Crystal record: NaMgHBr2 (P2/m)

NaMgHBr2 was derived from NaMgHCl2 (P2/m; itself a randomly generated crystal) by replacing Cl by Br.

How was it computed?
PBEsol: plane-wave DFT (VASP), gave the structure
HSE06@PBE: hybrid DFT (GPAW), at the PBEsol geometry
SevenNet-0+D3(BJ): machine-learned potential, relaxed for itself

Computing times, on virtual CPUs of a shared server
Method | k-points | One run
PBEsol (VASP) | 8×8×4 | not given
HSE06@PBE (GPAW) | 4×4×2 | 46 s on 2 CPUs
SevenNet-0+D3(BJ) | n/a | under 1 s on 1 CPU
One run is the wall time to compute the 5-atom cell from scratch, at fixed geometry with those k-points, plus any analysis of its bands, orbitals and charges, which differs between methods.

A machine-learned potential finds that this structure, once disturbed, distorts and gains at least 29 meV per atom. The relaxed crystal lies within 0.1 Å of the higher symmetry Pmmm. In a test of crystals so near a higher symmetry, about one in twenty had stopped over 1 meV per atom short of its minimum. The formation energy's elemental references include the Br2 molecule. In PBEsol, the valence edge lies off the points of symmetry and was only roughly located, which at times puts the hole mass 10% or more off.

Where are the atoms?
The crystal is monoclinic (P2/m). Its primitive cell in POSCAR format:
NaMgHBr2
1.0
3.7076 0 0.1406
0 3.7622 0
-0.3036 0 7.4377
H Na Mg Br
1 1 1 2
Direct
0 0.5 0
0 0.5 0.5
0.5 0.5 0
0.5014 0 0.2666
0.4986 0 0.7334

What does the calculation predict?
Property | Method and value
Band gap (eV) | PBEsol gives 3.50, HSE06@PBE gives 4.75
Formation energy (eV/atom) | PBEsol gives −1.142, SevenNet-0+D3(BJ) gives −1.244
Volume per atom (Å³) | PBEsol gives 20.78, SevenNet-0+D3(BJ) gives 20.23
Harmonic-mean electron mass (m_e) | PBEsol gives 0.363
Harmonic-mean hole mass (m_e) | PBEsol gives 1.13
Highest TO phonon at Γ (cm⁻¹) | PBEsol gives 1517, SevenNet-0+D3(BJ) gives 1848

In PBEsol the gap is indirect; the valence edge is mainly Br p and H s; the conduction edge is mainly Br s and Na s.

What is known of its stability?
At 0 K, PBEsol finds no imaginary vibration at the zone centre, though SevenNet-0+D3(BJ) finds almost no stiffness against one strain.